Relaxed structures: amorphous La54Y36Sr10 oxide

A learned potential made each cell by melting and quenching, and DFT then relaxed it at 0 K.

A cell of the glass, with its volume free (La23O61Sr4Y15), relaxed in r2SCAN+rVV10:
103
Lattice="11.9946 0 0 0 11.9946 0 0 0 11.9946" pbc="T T T"
Y 10.255 1.729 0.042
La 1.788 10.158 0.001
Y 9.852 7.245 0.134
La 5.355 0.579 0.243
O 11.909 8.451 0.169
Y 7.06 9.477 0.153
Sr 1.431 3.783 0.319
O 7.66 6.97 0.3
La 6.85 4.336 0.425
O 9.199 9.267 0.875
O 10.859 11.79 1.072
O 2.606 8.116 1.158
O 7.358 11.301 1.433
O 6.116 2.387 1.557
O 5.141 5.675 1.611
O 5.476 8.764 1.602
O 11.203 2.605 1.884
O 1.886 2.159 2.147
La 10.215 4.6 2.055
Y 0.73 7.379 2.062
O 1.746 10.768 2.159
O 1.435 5.311 2.304
Y 9.324 10.848 2.35
O 4.676 11.713 2.332
O 10.464 6.985 2.41
O 7.974 4.677 2.489
Sr 6.856 7.012 2.72
La 0.395 0.46 2.787
La 3.63 9.61 3.005
Sr 3.967 1.842 3.138
La 3.64 5.851 3.387
Y 6.545 11.398 3.496
La 7.048 2.87 3.634
O 8.518 0.457 3.879
La 0.991 3.566 3.852
O 1.729 8.063 3.905
O 10.895 10.127 3.942
O 8.089 9.582 3.999
O 4.921 3.978 4.153
Y 9.676 7.997 4.192
O 11.063 4.527 4.686
O 5.286 10.155 4.725
O 4.793 7.267 4.801
O 11.515 1.432 4.932
O 7.999 6.819 5.019
O 5.785 1.125 5.085
O 2.543 2.21 5.062
O 2.218 11.065 5.101
Y 0.683 9.481 5.216
O 2.184 5.218 5.284
O 8.07 3.24 5.641
La 9.673 11.39 5.702
O 10.92 7.879 5.916
La 6.683 8.651 5.974
Y 10.22 2.994 6.058
La 3.893 3.778 6.296
La 4.26 11.464 6.282
La 1.268 1.066 6.517
La 0.187 5.946 6.46
Y 7.676 5.235 6.63
Y 3.459 7.453 6.588
Y 6.897 1.778 6.936
O 1.491 8.284 6.953
O 11.789 11.029 6.962
O 8.498 9.925 7.178
O 4.664 9.154 7.277
O 8.947 0.996 7.383
O 9.662 4.867 7.389
O 11.764 2.693 7.528
O 6.075 3.725 7.535
O 3.649 5.698 7.744
O 7.379 7.09 7.799
O 6.056 11.935 7.91
O 2.999 2.442 8.055
La 9.729 8.005 8.128
O 2.7 11.495 8.18
Y 1.116 9.926 8.484
O 0.04 5.858 8.707
Sr 10.987 0.874 8.834
Y 7.87 11.218 9.034
O 11.436 8.809 9.387
La 4.166 4.276 9.544
La 4.556 10.133 9.465
La 10.521 4.457 9.707
La 2.337 1.188 9.919
O 9.374 6.483 10.04
Y 7.201 7.021 9.987
O 2.501 8.878 10.035
O 8.513 9.251 10.051
O 0.533 11.366 10.187
O 9.363 0.252 10.411
La 1.002 7 10.414
O 5.878 5.405 10.57
O 5.663 8.432 10.6
O 11.795 2.442 10.7
O 6.386 11.132 10.691
O 2.732 5.517 10.985
O 3.865 2.434 11.059
La 10.506 10.244 11.093
O 3.499 11.51 11.145
O 9.11 3.605 11.896
O 11.461 5.577 11.894
La 4.348 7.107 11.985

A cell of the glass, with its volume free (La21O58Sr4Y15), relaxed in r2SCAN+rVV10:
98
Lattice="11.7733 0 0 0 11.7733 0 0 0 11.7733" pbc="T T T"
La 4.588 0.644 0.087
Sr 3.473 3.91 0.094
O 8.256 8.844 0.063
O 11.237 2.097 0.383
Y 9.527 3.802 0.39
O 0.152 10.906 0.385
O 4.998 6.058 0.51
O 11.586 7.851 0.544
O 2.758 8.734 0.502
O 6.143 10.758 1.094
O 1.871 5.328 1.152
Y 1.091 0.941 1.474
O 5.055 2.57 1.763
O 3.222 0.083 2
La 6.208 4.657 2.041
Y 8.131 9.83 1.994
O 9.141 0.014 2.143
O 8.203 3.284 2.139
O 10.615 4.668 2.109
O 7.833 6.521 2.069
Y 10.161 6.804 2.067
O 2.171 2.671 2.235
La 0.585 9.373 2.194
Sr 7.088 1.199 2.332
Sr 2.942 7.12 2.374
Y 0.87 4.29 2.792
O 10.052 8.946 2.824
Sr 4.75 10.055 3.01
O 0.532 6.801 3.215
O 0.295 11.554 3.29
Y 3.766 1.627 3.417
O 4.948 6.644 3.606
O 7.143 9.205 3.792
O 2.454 9.323 3.789
La 9.214 4.054 4.02
O 5.538 0.428 4.125
O 11.285 2.772 4.108
Y 10.235 0.694 4.165
Y 7.064 7.034 4.197
O 9.659 6.453 4.293
O 6.835 4.727 4.447
O 1.774 4.608 4.826
Y 9.562 8.818 4.962
O 8.461 1.997 5.176
O 2.575 1.286 5.27
La 1.561 10.929 5.251
La 0.079 6.33 5.379
O 9.257 10.893 5.457
La 3.857 6 5.584
Y 0.978 2.681 5.837
O 8.12 7.689 6.068
La 7.084 11.638 6.07
O 11.406 0.838 6.178
O 11.449 8.849 6.182
La 6.305 3.42 6.302
O 1.986 6.796 6.762
O 5.161 7.459 6.793
O 11.336 4.381 6.919
O 4.203 4.215 6.992
O 5.68 1.418 7.28
La 9.729 2.341 7.447
O 2.365 10.437 7.358
O 7.944 3.981 7.786
Y 7.061 7.752 7.843
O 6.657 9.922 7.829
La 10.346 10.937 7.811
O 8.393 0.683 7.853
Y 1.063 8.43 7.934
La 4.323 9.406 7.961
O 1.706 2.577 8.136
La 3.703 1.347 8.319
La 1.95 4.925 8.312
La 9.976 5.239 8.977
O 11.75 6.901 9.138
O 10.977 0.849 9.204
O 8.571 7.096 9.295
O 0.074 9.773 9.308
O 2.763 8.503 9.367
La 7.062 2.692 9.807
O 9.16 10.457 9.829
O 4.363 11.115 9.826
O 5.797 8.09 9.918
O 9.498 3.055 9.998
O 0.319 4.343 10.035
Y 0.506 2.223 10.1
O 4.695 2.392 10.168
O 2.745 5.708 10.273
La 6.901 10.354 10.313
La 10.246 8.465 10.505
La 1.894 10.375 10.646
Y 3.923 7.43 10.91
O 2.157 1.095 11.126
O 7.389 0.856 11.172
Y 0.697 6.077 11.292
La 9.803 0.354 11.406
O 9.923 5.892 11.449
La 7.325 6.687 11.398
O 7.347 4.335 11.465

A cell of the glass, with its volume free (La22O58Sr4Y14), relaxed in r2SCAN+rVV10:
98
Lattice="11.778 0 0 0 11.778 0 0 0 11.778" pbc="T T T"
La 4.378 3.662 0.074
O 2.174 8.16 0.092
O 10.648 4.513 0.152
La 0.031 9.176 0.329
O 6.239 10.92 0.429
O 6.332 2.359 0.494
O 2.771 5.321 0.454
O 10.71 7.277 0.923
Sr 6.822 8.567 0.926
La 8.772 11.472 1.177
O 3.293 11.177 1.407
La 1.862 1.331 1.535
Y 10.518 2.725 1.489
La 0.646 5.664 1.475
Y 7.256 4.765 1.834
La 3.983 6.983 1.833
La 5.335 0.622 2.13
O 10.036 9.751 2.148
O 5.121 4.982 2.304
O 7.897 6.758 2.262
O 3.691 2.414 2.366
O 10.335 0.823 2.624
O 0.576 3.58 2.577
O 8.683 3.34 2.662
O 5.002 8.971 2.715
O 1.035 9.125 2.814
Y 9.66 7.73 2.942
O 7.349 11.653 3.133
O 2.347 6.188 3.316
Y 3.056 10.074 3.424
O 11.263 6.403 3.522
O 1.67 0.12 3.664
La 11.418 10.898 3.79
La 3.244 4.16 3.909
O 4.671 11.429 4.235
La 8.541 1.62 4.378
Y 6.393 9.996 4.43
Y 1.026 7.689 4.597
O 8.414 8.731 4.601
La 11.536 4.476 4.853
O 2.636 8.97 5.278
O 10.115 2.847 5.52
O 1.671 2.909 5.506
O 10.023 0.099 5.555
Sr 3.115 0.876 5.615
O 5.768 8.444 5.909
O 11.38 9.004 5.857
O 4.145 4.684 6.041
O 1.267 5.985 6.088
La 7.58 6.954 6.099
O 9.719 5.903 6.204
Y 9.362 9.88 6.256
O 7.299 11.018 6.309
O 7.418 2.439 6.367
Sr 3.687 7.234 6.555
La 11.558 1.492 6.894
O 1.657 11.726 7.242
La 9.1 4.007 7.387
La 2.201 4.005 7.482
O 11.579 4 7.471
La 5.603 3.522 7.608
O 8.231 8.537 7.647
Y 8.146 0.736 7.801
O 3.715 2.11 7.791
O 7.082 5.409 7.903
La 5.906 9.675 7.937
La 0.83 9.763 7.939
La 11.486 6.488 7.962
O 10.315 10.879 8.223
O 1.856 7.78 8.323
O 9.858 1.959 8.744
O 4.913 7.712 8.69
O 0.865 1.987 8.988
O 6.892 2.098 9.029
Y 2.629 0.768 9.237
O 7.428 11.011 9.25
O 9.891 5.061 9.378
O 4.315 10.94 9.358
O 1.242 5.18 9.481
Y 9.103 9.41 9.567
O 4.665 4.826 9.725
Y 6.309 6.446 9.84
O 10.785 7.955 9.814
Y 11.586 3.672 9.977
La 2.949 6.673 10.114
Y 11.031 0.54 10.259
O 1.25 10.906 10.267
La 5.88 0.64 10.486
O 7.901 7.905 10.626
Sr 8.236 3.161 10.657
O 3.612 1.538 11.137
Y 9.514 6.381 11.1
O 10.105 10.553 11.19
La 3.653 9.886 11.372
O 7.455 5.247 11.485
O 4.982 7.577 11.537
O 9.454 1.463 11.676
O 0.302 1.97 11.697

A cell of the glass, with its volume free (La22O58Sr4Y14), relaxed in r2SCAN+rVV10:
98
Lattice="11.8393 0 0 0 11.8393 0 0 0 11.8393" pbc="T T T"
Y 1.635 10.035 0.252
O 7.82 1.9 0.433
La 0.47 6.221 0.359
La 7.979 11.437 0.483
La 7.727 7.996 0.556
La 5.661 2.746 0.685
La 11.702 1.427 0.849
O 4.946 0.496 0.854
La 9.058 4.54 0.909
La 4.035 6.673 1.017
O 3.058 8.833 1.593
O 4.422 4.389 1.739
O 9.889 0.178 1.752
Y 4.83 10.165 1.787
O 0.878 11.264 1.934
O 10.178 2.882 1.967
O 10.892 5.56 2.151
O 8.105 6.295 2.154
O 1.924 5.993 2.26
O 5.949 8.315 2.348
O 8.866 9.115 2.298
O 1.138 2.741 2.371
O 7.155 3.561 2.439
O 6.894 11.26 2.649
La 10.844 10.321 2.963
La 8.527 1.744 3.134
Y 2.783 4.02 3.212
La 6.213 5.511 3.306
Y 11.377 3.833 3.524
La 9.87 7.101 3.559
La 2.207 7.667 3.812
O 3.998 10.646 3.82
Sr 1.955 0.222 3.944
Sr 5.399 0.883 3.92
O 0.033 8.352 4.03
Y 7.124 9.509 4.007
O 3.988 5.862 4.136
O 3.462 2.22 4.285
O 9.961 2.668 4.691
O 11.308 11.336 5.003
O 1.263 3.804 5.085
O 7.168 2.102 5.179
O 10.315 5.459 5.155
O 8.926 8.752 5.163
O 6.886 5.527 5.462
O 5.818 8.242 5.543
O 6.409 11.103 5.634
O 2.1 6.785 6.051
La 8.49 3.927 6.18
Y 2.671 2.379 6.305
La 4.44 10.073 6.29
O 2.787 0.169 6.447
La 4.481 6.411 6.38
Sr 10.484 1.278 6.544
La 0.311 5.344 6.571
La 10.828 9.589 6.571
La 7.799 7.381 6.8
La 6.43 1.133 7.137
O 4.634 2.713 7.142
O 9.525 11.261 7.734
O 8.225 2.279 7.841
O 3.694 8.348 7.794
O 10.801 3.837 7.911
O 1.983 3.905 8.145
O 8.216 5.475 8.059
O 9.418 8.493 8.095
O 0.388 1.053 8.206
O 5.27 10.736 8.476
O 4.624 5.567 8.64
O 0.177 9.899 8.673
Sr 2.179 6.632 8.796
O 11.643 6.693 8.763
O 6.693 7.863 8.836
La 2.139 11.402 8.75
La 7.739 10.135 8.852
Y 4.035 3.417 9.045
Y 0.288 2.929 9.318
Y 9.988 5.362 9.424
Y 10.808 11.638 9.59
O 3.459 1.374 9.68
Y 6.61 5.529 9.67
La 4.717 8.457 9.855
O 7.127 0.359 9.967
Y 8.198 2.294 10.049
Y 10.755 8.429 9.955
O 5.882 3.343 10.239
O 10.334 1.747 10.429
Y 4.959 11.792 10.512
O 8.346 4.41 10.581
O 9.342 10.158 10.613
O 3.314 10.271 10.632
O 11.554 4.398 10.889
O 0.741 11.757 10.911
O 2.708 6.758 11.087
O 9.646 6.852 11.127
O 5.955 6.654 11.444
O 6.156 9.84 11.503
O 0.18 8.516 11.791

A cell of the glass, with its volume free (La21O58Sr4Y15), relaxed in r2SCAN+rVV10:
98
Lattice="11.8 0 0 0 11.8 0 0 0 11.8" pbc="T T T"
Y 11.142 7.042 0.053
Y 0.991 11.667 0.079
O 7.466 0.537 0.422
O 5.68 3.037 0.398
La 7.908 7.864 0.456
La 11.122 3.177 0.588
La 5.235 5.309 0.693
O 1.594 4.279 0.899
O 9.504 5.956 0.888
O 4.434 0.223 0.955
O 1.983 9.954 1.043
O 9.971 8.787 1.118
O 1.025 7.343 1.43
O 1.118 1.48 1.543
O 10.882 11.319 1.513
O 4.034 7.431 1.59
O 6.589 9.461 1.635
O 6.764 6.393 2.134
La 5.876 1.643 2.193
La 0.102 9.161 2.454
Y 2.23 2.971 2.679
O 3.997 4.309 2.673
La 3.328 10.936 2.702
Sr 8.582 4.865 2.799
La 2.425 6.257 2.912
La 8.562 10.242 3.048
Y 5.604 8.021 3.118
Y 11.446 0.757 3.197
O 10.149 2.655 3.358
O 7.129 0.136 3.65
O 3.716 1.338 3.564
O 6.953 3.256 3.794
O 1.211 11.052 3.97
O 0.993 4.726 4.093
O 1.06 2.027 4.248
O 10.238 8.804 4.237
O 4.362 9.574 4.291
O 4.37 6.626 4.447
O 7.254 8.856 4.417
O 1.368 7.906 4.511
Y 8.363 1.744 4.606
O 9.926 11.773 4.676
La 5.061 4.422 4.785
O 9.236 5.788 5.088
Y 11.421 3.168 5.32
La 11.494 6.425 5.277
Y 2.592 1.121 5.502
La 0.013 9.925 5.719
La 6.011 10.596 5.688
Y 8.626 7.977 5.902
O 3.628 2.95 6.122
La 3.351 7.985 6.125
O 7.065 0.926 6.355
O 9.504 2.677 6.358
O 4.087 0.104 6.776
O 6.219 4.117 6.803
Y 8.28 4.665 6.83
O 10.755 7.976 6.839
O 0.925 1.982 6.931
O 0.036 4.722 6.923
O 7.979 9.831 7.02
Y 2.137 4.077 7.314
O 3.438 5.857 7.315
O 5.026 9.072 7.343
La 9.01 0.093 7.362
O 7.542 6.68 7.395
O 1.809 9.475 7.476
La 5.399 1.953 7.568
O 11.048 10.839 7.647
La 5.358 5.52 8.749
La 3.75 10.519 8.744
La 0.552 0.539 8.815
Sr 10.814 3.273 8.803
Sr 6.987 8.56 8.84
O 8.565 4.048 8.888
La 11.568 8.633 8.935
O 2.059 3.495 9.347
O 5.302 3.407 9.404
O 9.079 0.9 9.459
O 5.425 0.403 9.667
O 2.343 0.138 10.101
O 9.773 7.475 10.179
O 1.159 7.368 10.417
O 11.578 10.49 10.402
Y 8.915 5.37 10.538
La 7.35 2.279 10.563
O 4.495 9.307 10.606
O 11.261 4.882 10.676
Y 1.742 5.142 10.692
O 6.838 6.225 10.696
O 11.559 1.602 10.765
Sr 3.789 2.002 10.828
O 3.75 6.044 10.815
O 7.725 9.771 10.762
La 9.468 11.19 11.29
Y 5.909 10.803 11.585
O 8.916 3.427 11.745
Y 2.938 8.149 11.654

A cell of the glass, with its volume free (La22O58Sr4Y14), relaxed in r2SCAN+rVV10:
98
Lattice="11.8476 0 0 0 11.8476 0 0 0 11.8476" pbc="T T T"
O 10.745 5.046 0.101
O 0.978 7.838 0.125
La 1.252 10.302 0.373
O 8.244 6.832 0.702
O 6.685 3.744 0.837
Y 3.268 7.309 0.98
O 3.164 11.666 1.079
La 1.796 1.851 1.532
O 10.514 9.112 1.589
La 5.282 10.7 1.592
Y 7.964 1.932 1.66
O 3.613 3.182 1.899
O 0.44 11.64 1.961
O 1.381 6.051 2.15
O 2.368 8.951 2.148
O 4.759 6.237 2.18
O 6.295 0.774 2.365
La 10.836 4.71 2.404
Y 8.525 8.157 2.518
Y 6.606 5.119 2.574
Y 0.356 7.938 2.554
O 8.946 0.26 2.694
O 6.61 9.187 2.68
O 8.678 3.752 2.837
O 0.637 3.331 3.075
Y 10.613 10.912 3.203
O 10.433 6.809 3.309
La 2.862 4.848 3.363
La 2.431 10.757 3.533
Sr 4.67 1.833 3.777
O 2.329 1.138 3.897
O 7.541 6.736 3.932
O 4.724 11.142 4.044
O 0.368 9.37 4.246
O 9.086 9.466 4.23
La 7.346 11.173 4.244
O 5.866 3.991 4.257
O 3.462 6.71 4.83
La 5.544 7.739 4.779
O 11.157 0.239 5.025
La 0.804 2.254 5.254
La 8.19 3.46 5.262
Y 9.511 7.358 5.313
O 2.396 3.929 5.531
O 7.771 1.125 5.805
O 2.676 9.874 5.806
O 6.152 9.742 5.974
Y 0.505 10.616 6.098
O 9.052 5.41 6.198
La 1.825 7.587 6.174
O 10.525 3.019 6.344
La 4.59 4.29 6.34
Y 4.364 11.158 6.275
O 4.602 1.561 6.477
O 11.302 7.034 6.595
O 5.576 6.363 6.848
La 9.741 0.82 7.065
O 6.879 3.704 7.185
O 8.563 8.095 7.197
O 1.201 0.606 7.254
O 10.586 10.558 7.437
Y 10.875 4.912 7.544
O 0.868 9.251 7.896
La 7.581 5.921 7.955
Y 7.055 9.656 7.985
La 6.198 1.633 8.126
O 2.749 7.062 8.135
O 5.258 11.122 8.244
Y 10.497 8.536 8.274
O 4.168 4.192 8.631
O 7.964 11.707 8.6
Sr 2.487 2.458 8.726
O 0.57 4.053 8.801
Y 0.374 11.303 8.998
O 9.357 4.656 9.147
Y 4.546 6.286 9.068
O 5.843 8.235 9.087
O 10.6 0.794 9.383
O 11.597 7.011 9.536
La 1.853 8.34 9.728
O 4.686 1.605 10.008
O 8.73 8.784 9.989
O 2.207 10.833 10.094
O 6.517 5.738 10.231
Sr 10.854 2.819 10.398
O 11.297 9.887 10.442
La 4.492 11.219 10.36
La 8.931 11.405 10.629
La 1.063 5.186 10.774
O 3.256 6.092 10.94
O 1.475 2.907 11.238
La 6.626 8.164 11.19
La 8.278 4.681 11.297
La 10.412 7.756 11.438
O 6.715 10.624 11.422
O 8.858 1.913 11.533
Sr 4.574 3.644 11.479
O 4.288 8.911 11.711
